Relaxed crystal structures

Ti3CBi (Cmcm), relaxed in r2SCAN:
{"group": "Cmcm", "cell": {"a": 3.267, "b": 11.87, "c": 8.336}, "sites": [["Ti", "4c", 0, 0.0362, 0.25], ["Ti", "8f", 0, 0.3897, 0.0472], ["C", "4a", 0, 0, 0], ["Bi", "4c", 0, 0.742, 0.25]]}

Ti3CBi (Pm-3m), relaxed in r2SCAN:
{"group": "Pm-3m", "cell": {"a": 4.294}, "sites": [["Bi", "1a", 0, 0, 0], ["C", "1b", 0.5, 0.5, 0.5], ["Ti", "3c", 0, 0.5, 0.5]]}

Ti3CBi (Pm-3m), relaxed in OFR2:
{"group": "Pm-3m", "cell": {"a": 4.335}, "sites": [["Bi", "1a", 0, 0, 0], ["C", "1b", 0.5, 0.5, 0.5], ["Ti", "3c", 0, 0.5, 0.5]]}

Th2C2As (C2/c), relaxed in r2SCAN:
{"group": "C2/c", "cell": {"a": 14.236, "b": 4.259, "c": 6.928, "beta": 102.95}, "sites": [["Th", "8f", 0.1377, 0.2322, 0.1555], ["C", "8f", 0.223, 0.3624, 0.5315], ["As", "4e", 0, 0.7302, 0.25]]}
